Relaxed structures: R-3c InF3(01-12) on P-4m2 AlGaAs2(100) [zincblende (110)]

3 cells of InF3(01-12) on 4 of AlGaAs2(100), with [01-1-1] along [001]; the film is strained by +4.8% and −1.3% in the plane and +0.8% along its normal. The learned potential PET-MAD placed the film on the substrate, for up to three pairs of terminations. DFT then relaxed up to 6 Å on each side of the interface, with the rest of the substrate held and the rest of the film rigid, and the same atoms of each slab alone.

The interface (24 Al, 48 As, 90 F, 24 Ga and 30 In atoms), relaxed in r2SCAN+rVV10:
216
Lattice="0 5.6719 0 -15.9836 0 0 0 0 56" pbc="T T F"
As -13.989 4.082 6.964
As -9.993 4.082 6.964
As -5.997 4.082 6.964
As -2.001 4.082 6.964
Ga -11.991 5.254 7.656
Ga -7.995 5.254 7.656
Ga -3.999 5.254 7.656
Ga -0.003 5.254 7.656
Al -13.986 2.846 9.096
Al -9.99 2.846 9.096
Al -5.994 2.846 9.096
Al -1.998 2.846 9.096
As -11.99 1.431 9.214
As -7.994 1.431 9.214
As -3.998 1.431 9.214
As -0.002 1.431 9.214
As -13.983 4.216 11.168
As -9.987 4.216 11.168
As -5.991 4.216 11.168
As -1.995 4.216 11.168
Ga -15.98 5.653 11.212
Ga -11.984 5.653 11.212
Ga -7.988 5.653 11.212
Ga -3.992 5.653 11.212
As -11.988 1.421 13.19
As -7.992 1.421 13.19
As -3.996 1.421 13.19
As 0 1.421 13.19
Al -13.986 2.836 13.19
Al -9.99 2.836 13.19
Al -5.994 2.836 13.19
Al -1.998 2.836 13.19
Ga -11.988 0 15.188
Ga -7.992 0 15.188
Ga -3.996 0 15.188
Ga 0 0 15.188
As -13.986 4.251 15.188
As -9.99 4.251 15.188
As -5.994 4.251 15.188
As -1.998 4.251 15.188
As -11.988 1.421 17.186
As -7.992 1.421 17.186
As -3.996 1.421 17.186
As 0 1.421 17.186
Al -13.986 2.836 17.186
Al -9.99 2.836 17.186
Al -5.994 2.836 17.186
Al -1.998 2.836 17.186
Ga -11.988 0 19.184
Ga -7.992 0 19.184
Ga -3.996 0 19.184
Ga 0 0 19.184
As -13.986 4.251 19.184
As -9.99 4.251 19.184
As -5.994 4.251 19.184
As -1.998 4.251 19.184
As -11.988 1.421 21.182
As -7.992 1.421 21.182
As -3.996 1.421 21.182
As 0 1.421 21.182
Al -13.986 2.836 21.182
Al -9.99 2.836 21.182
Al -5.994 2.836 21.182
Al -1.998 2.836 21.182
Ga -11.988 0 23.18
Ga -7.992 0 23.18
Ga -3.996 0 23.18
Ga 0 0 23.18
As -13.986 4.251 23.18
As -9.99 4.251 23.18
As -5.994 4.251 23.18
As -1.998 4.251 23.18
As -15.957 1.463 25.1
Al -2.008 2.803 25.103
As -8.005 1.398 25.23
As -4.007 1.414 25.179
Al -13.95 2.84 25.181
Al -10.004 2.832 25.222
Al -5.998 2.82 25.151
As -11.982 1.377 25.259
As -1.952 4.32 26.963
Ga -15.977 0.074 27.077
As -5.935 4.271 27.107
Ga -3.925 0.014 27.204
As -14.041 4.249 27.183
Ga -7.991 5.579 27.22
As -10.005 4.188 27.295
Ga -12.024 5.593 27.302
Al -1.765 2.856 28.832
Al -5.923 2.776 29.002
As -7.98 1.451 29.146
Al -14.238 2.713 29.066
As -0.091 1.189 29.176
As -3.805 1.54 29.153
As -12.15 1.433 29.309
Al -10.101 2.873 29.418
F -1.411 4.016 30.11
F -11.181 4.116 30.19
F -6.113 3.951 30.271
F -14.462 3.453 30.701
F -9.264 3.056 31.125
F -3.715 3.272 31.594
F -9.936 0.262 31.732
In -7.962 1.07 31.741
In -2.936 1.28 31.699
F -15.007 0.206 31.766
In -13.085 1.048 31.766
F -4.843 0.302 31.851
In -0.209 4.198 31.892
F -1.094 2.364 32.175
In -10.714 4.115 32.269
In -5.46 4.081 32.296
F -1.826 5.338 32.438
F -6.41 2.285 32.5
F -11.548 2.292 32.597
F -7.314 4.954 32.596
F -12.507 4.966 32.727
F -8.603 1.529 33.731
F -13.816 1.572 33.702
F -3.294 1.55 33.78
F -15.307 4.126 33.775
F -9.627 4.252 33.969
F -4.343 4.301 33.983
F -6.829 3.45 35.146
F -11.499 0.619 35.182
F -6.202 0.599 35.169
F -0.818 0.652 35.194
F -12.17 3.47 35.183
F -1.586 3.497 35.221
In -13.197 1.725 35.692
In -7.87 1.726 35.684
In -2.538 1.72 35.7
In -15.86 4.554 35.739
In -10.516 4.565 35.805
In -5.186 4.563 35.813
F -14.873 2.811 36.298
F -9.546 2.811 36.298
F -4.218 2.811 36.298
F -14.155 5.643 36.298
F -8.827 5.643 36.298
F -3.499 5.643 36.298
F -12.437 2.03 37.645
F -7.109 2.03 37.645
F -1.781 2.03 37.645
F -11.286 4.866 37.646
F -5.958 4.866 37.646
F -0.63 4.866 37.646
F -14.88 1.264 38.979
F -9.552 1.264 38.979
F -4.224 1.264 38.979
F -14.15 4.105 38.985
F -8.822 4.105 38.985
F -3.495 4.105 38.985
In -15.846 5.181 39.549
In -10.518 5.181 39.549
In -5.19 5.181 39.549
In -13.188 2.342 39.55
In -7.86 2.342 39.55
In -2.532 2.342 39.55
F -12.209 0.593 40.114
F -6.882 0.593 40.114
F -1.554 0.593 40.114
F -11.491 3.424 40.113
F -6.163 3.424 40.113
F -0.836 3.424 40.113
F -13.95 2.648 41.461
F -8.622 2.648 41.461
F -3.294 2.648 41.461
F -15.101 5.483 41.461
F -9.773 5.483 41.461
F -4.445 5.483 41.461
F -11.486 1.886 42.8
F -6.159 1.886 42.8
F -0.831 1.886 42.8
F -12.216 4.717 42.794
F -6.888 4.717 42.794
F -1.56 4.717 42.794
In -15.852 0.123 43.366
In -10.524 0.123 43.366
In -5.196 0.123 43.366
In -13.182 2.962 43.365
In -7.854 2.962 43.365
In -2.526 2.962 43.365
F -14.161 1.214 43.928
F -8.833 1.214 43.928
F -3.505 1.214 43.928
F -14.854 4.055 43.931
F -9.526 4.055 43.931
F -4.199 4.055 43.931
F -12.326 3.207 45.222
F -6.998 3.207 45.222
F -1.67 3.207 45.222
F -11.217 0.383 45.331
F -5.889 0.383 45.331
F -0.561 0.383 45.331
F -14.226 5.137 46.648
F -8.898 5.137 46.648
F -3.57 5.137 46.648
F -14.935 2.437 46.662
F -9.607 2.437 46.662
F -4.279 2.437 46.662
In -13.197 3.436 47.066
In -7.869 3.436 47.066
In -2.542 3.436 47.066
In -15.886 0.63 47.312
In -10.558 0.63 47.312
In -5.23 0.63 47.312
F -12.31 1.74 47.739
F -6.982 1.74 47.739
F -1.654 1.74 47.739
F -11.663 4.555 47.808
F -6.335 4.555 47.808
F -1.008 4.555 47.808
F -15.024 0.816 49.049
F -9.696 0.816 49.049
F -4.368 0.816 49.049

The strained slab of R-3c InF3(01-12) alone (90 F and 30 In atoms), relaxed in r2SCAN+rVV10:
120
Lattice="0 5.6719 0 -15.9836 0 0 0 0 32" pbc="T T F"
F -6.448 2.498 6.84
F -11.775 2.875 6.819
F -1.126 5.538 6.806
F -3.706 2.394 7.336
F -14.401 3.133 7.449
F -3.866 5.214 7.511
F -9.178 5.612 7.492
F -14.54 0.296 7.614
F -9.014 2.773 7.564
F -11.888 5.619 8.017
In -2.413 0.967 8.088
In -7.667 1.292 8.12
In -13.037 1.688 8.099
F -1.042 2.595 8.075
In -5.162 3.662 8.114
In -10.519 4.064 8.094
In -15.888 4.399 8.112
F -6.579 5.194 8.077
F -6.14 2.218 9.261
F -11.605 2.676 9.256
F -1.411 5.263 9.275
F -3.174 1.566 9.942
F -8.574 1.396 9.988
F -13.906 1.494 9.983
F -15.027 4.255 9.998
F -4.485 4.309 9.98
F -9.75 4.438 9.988
F -6.149 0.63 11.405
F -11.483 0.651 11.352
F -1.516 3.478 11.383
F -0.737 0.723 11.5
F -6.924 3.54 11.454
F -12.266 3.576 11.549
In -13.165 1.737 11.918
In -7.836 1.73 11.915
In -2.501 1.727 11.919
In -15.813 4.569 11.92
In -10.495 4.574 11.93
In -5.171 4.555 11.931
F -14.849 2.818 12.476
F -9.521 2.818 12.476
F -4.193 2.818 12.476
F -14.13 5.649 12.476
F -8.803 5.649 12.476
F -3.475 5.649 12.476
F -12.412 2.036 13.823
F -7.084 2.036 13.823
F -1.756 2.036 13.823
F -11.261 4.873 13.824
F -5.933 4.873 13.824
F -0.605 4.873 13.824
F -14.855 1.27 15.157
F -9.527 1.27 15.157
F -4.2 1.27 15.157
F -14.126 4.111 15.163
F -8.798 4.111 15.163
F -3.47 4.111 15.163
In -13.163 2.349 15.728
In -7.835 2.349 15.728
In -2.507 2.349 15.728
In -15.821 5.187 15.727
In -10.493 5.187 15.727
In -5.165 5.187 15.727
F -12.185 0.599 16.292
F -6.857 0.599 16.292
F -1.529 0.599 16.292
F -11.466 3.43 16.291
F -6.138 3.43 16.291
F -0.811 3.43 16.291
F -13.925 2.654 17.639
F -8.597 2.654 17.639
F -3.269 2.654 17.639
F -15.076 5.489 17.639
F -9.748 5.489 17.639
F -4.42 5.489 17.639
F -11.462 1.892 18.978
F -6.134 1.892 18.978
F -0.806 1.892 18.978
F -12.191 4.723 18.972
F -6.864 4.723 18.972
F -1.536 4.723 18.972
In -15.827 0.13 19.544
In -10.499 0.13 19.544
In -5.171 0.13 19.544
In -13.157 2.968 19.543
In -7.829 2.968 19.543
In -2.502 2.968 19.543
F -14.136 1.221 20.105
F -8.808 1.221 20.105
F -3.48 1.221 20.105
F -14.829 4.061 20.109
F -9.502 4.061 20.109
F -4.174 4.061 20.109
F -12.301 3.213 21.4
F -6.973 3.213 21.4
F -1.645 3.213 21.4
F -11.192 0.389 21.509
F -5.864 0.389 21.509
F -0.536 0.389 21.509
F -14.91 2.443 22.84
F -9.582 2.443 22.84
F -4.254 2.443 22.84
F -14.201 5.143 22.825
F -8.873 5.143 22.825
F -3.545 5.143 22.825
In -13.172 3.442 23.244
In -7.845 3.442 23.244
In -2.517 3.442 23.244
In -15.861 0.637 23.49
In -10.533 0.637 23.49
In -5.205 0.637 23.49
F -12.285 1.747 23.917
F -6.957 1.747 23.917
F -1.629 1.747 23.917
F -11.639 4.561 23.986
F -6.311 4.561 23.986
F -0.983 4.561 23.986
F -14.999 0.822 25.227
F -9.671 0.822 25.227
F -4.343 0.822 25.227

The interface (24 Al, 48 As, 90 F, 24 Ga and 30 In atoms), relaxed in r2SCAN+rVV10:
216
Lattice="0 5.6719 0 -15.9836 0 0 0 0 56" pbc="T T F"
As -11.997 1.241 6.83
As -8.001 1.241 6.83
As -4.005 1.241 6.83
As -0.009 1.241 6.83
Al -13.994 2.427 7.487
Al -9.998 2.427 7.487
Al -6.002 2.427 7.487
Al -2.006 2.427 7.487
Ga -11.988 0.022 8.977
Ga -7.992 0.022 8.977
Ga -3.996 0.022 8.977
Ga 0 0.022 8.977
As -13.987 4.26 9.069
As -9.991 4.26 9.069
As -5.995 4.26 9.069
As -1.999 4.26 9.069
As -11.991 1.405 11.043
As -7.995 1.405 11.043
As -3.999 1.405 11.043
As -0.003 1.405 11.043
Al -13.988 2.828 11.069
Al -9.992 2.828 11.069
Al -5.996 2.828 11.069
Al -2 2.828 11.069
Ga -11.988 0 13.054
Ga -7.992 0 13.054
Ga -3.996 0 13.054
Ga 0 0 13.054
As -13.986 4.251 13.054
As -9.99 4.251 13.054
As -5.994 4.251 13.054
As -1.998 4.251 13.054
As -11.988 1.421 15.052
As -7.992 1.421 15.052
As -3.996 1.421 15.052
As 0 1.421 15.052
Al -13.986 2.836 15.052
Al -9.99 2.836 15.052
Al -5.994 2.836 15.052
Al -1.998 2.836 15.052
Ga -11.988 0 17.05
Ga -7.992 0 17.05
Ga -3.996 0 17.05
Ga 0 0 17.05
As -13.986 4.251 17.05
As -9.99 4.251 17.05
As -5.994 4.251 17.05
As -1.998 4.251 17.05
As -11.988 1.421 19.048
As -7.992 1.421 19.048
As -3.996 1.421 19.048
As 0 1.421 19.048
Al -13.986 2.836 19.048
Al -9.99 2.836 19.048
Al -5.994 2.836 19.048
Al -1.998 2.836 19.048
Ga -11.988 0 21.046
Ga -7.992 0 21.046
Ga -3.996 0 21.046
Ga 0 0 21.046
As -13.986 4.251 21.046
As -9.99 4.251 21.046
As -5.994 4.251 21.046
As -1.998 4.251 21.046
As -11.988 1.421 23.044
As -7.992 1.421 23.044
As -3.996 1.421 23.044
As 0 1.421 23.044
Al -13.986 2.836 23.044
Al -9.99 2.836 23.044
Al -5.994 2.836 23.044
Al -1.998 2.836 23.044
As -1.996 4.279 24.981
Ga -15.955 5.638 24.989
Ga -4.027 5.646 24.985
Ga -11.979 5.654 25.038
Ga -7.999 0.01 25.051
As -13.971 4.205 25.107
As -9.987 4.217 25.128
As -6.016 4.235 25.081
As -3.985 1.468 26.888
As -11.998 1.389 27.049
As -0.041 1.421 26.954
As -7.953 1.464 27.041
Al -2.017 2.868 26.959
Al -14.015 2.767 27.155
Al -9.994 2.814 27.212
Al -5.941 2.88 27.16
Ga -0.152 5.288 28.519
Ga -3.755 5.592 28.693
Ga -12.153 5.501 28.931
Ga -7.918 5.58 28.903
As -2.036 3.975 29.088
As -14.163 4.106 29.24
As -9.986 4.292 29.231
As -5.794 4.337 29.172
F -3.217 1.143 30.082
F -12.851 1.198 30.079
F -8.178 1.209 30.262
F -0.54 2.166 31.381
F -0.982 5.135 31.526
F -10.905 1.938 31.622
F -5.842 1.862 31.555
F -11.961 4.82 31.62
In -15.335 3.845 31.823
In -5.053 3.793 31.78
In -10.097 3.845 31.888
F -6.904 4.821 31.851
In -2.244 1.055 31.968
In -12.677 1.023 32.164
In -7.6 1.032 32.278
F -3.257 2.81 32.288
F -3.868 5.457 32.307
F -14.445 5.655 32.423
F -13.703 2.756 32.531
F -8.437 2.846 32.67
F -9.339 5.643 32.653
F -5.474 3.586 33.84
F -0.061 3.631 33.803
F -1.507 0.873 33.892
F -10.835 3.587 33.86
F -11.917 0.77 34.031
F -6.6 0.824 34.045
F -14.457 1.628 35.259
F -9.119 1.633 35.258
F -3.829 1.619 35.284
F -13.759 4.467 35.287
F -8.433 4.469 35.29
F -3.093 4.451 35.288
In -2.141 0.54 35.84
In -15.458 3.377 35.795
In -10.13 3.377 35.8
In -4.806 3.378 35.798
In -12.79 0.538 35.875
In -7.459 0.537 35.883
F -11.812 2.288 36.388
F -6.485 2.288 36.388
F -1.157 2.288 36.388
F -11.094 5.129 36.387
F -5.766 5.129 36.387
F -0.439 5.129 36.387
F -13.553 0.234 37.735
F -8.225 0.234 37.735
F -2.897 0.234 37.735
F -14.704 3.07 37.735
F -9.376 3.07 37.735
F -4.048 3.07 37.735
F -11.089 0.995 39.074
F -5.762 0.995 39.074
F -0.434 0.995 39.074
F -11.819 3.836 39.068
F -6.491 3.836 39.068
F -1.163 3.836 39.068
In -15.455 2.758 39.64
In -10.127 2.758 39.64
In -4.799 2.758 39.64
In -12.785 5.591 39.638
In -7.457 5.591 39.638
In -2.129 5.591 39.638
F -13.758 1.676 40.202
F -8.43 1.676 40.202
F -3.102 1.676 40.202
F -14.476 4.507 40.203
F -9.149 4.507 40.203
F -3.821 4.507 40.203
F -10.889 2.452 41.55
F -5.561 2.452 41.55
F -0.233 2.452 41.55
F -12.04 5.289 41.55
F -6.712 5.289 41.55
F -1.384 5.289 41.55
F -14.483 0.383 42.883
F -9.155 0.383 42.883
F -3.827 0.383 42.883
F -13.753 3.214 42.889
F -8.425 3.214 42.889
F -3.098 3.214 42.889
In -15.449 2.138 43.454
In -10.121 2.138 43.454
In -4.793 2.138 43.454
In -12.791 4.977 43.455
In -7.463 4.977 43.455
In -2.135 4.977 43.455
F -11.793 1.045 44.02
F -6.465 1.045 44.02
F -1.137 1.045 44.02
F -11.1 3.885 44.017
F -5.772 3.885 44.017
F -0.444 3.885 44.017
F -14.593 1.893 45.311
F -9.265 1.893 45.311
F -3.937 1.893 45.311
F -13.484 4.717 45.42
F -8.156 4.717 45.42
F -2.828 4.717 45.42
F -11.165 5.635 46.737
F -5.837 5.635 46.737
F -0.509 5.635 46.737
F -11.874 2.663 46.751
F -6.546 2.663 46.751
F -1.218 2.663 46.751
In -15.464 1.664 47.155
In -10.136 1.664 47.155
In -4.808 1.664 47.155
In -12.825 4.47 47.401
In -7.497 4.47 47.401
In -2.169 4.47 47.401
F -14.577 3.36 47.828
F -9.249 3.36 47.828
F -3.921 3.36 47.828
F -13.93 0.545 47.897
F -8.602 0.545 47.897
F -3.275 0.545 47.897
F -11.963 4.284 49.138
F -6.635 4.284 49.138
F -1.307 4.284 49.138
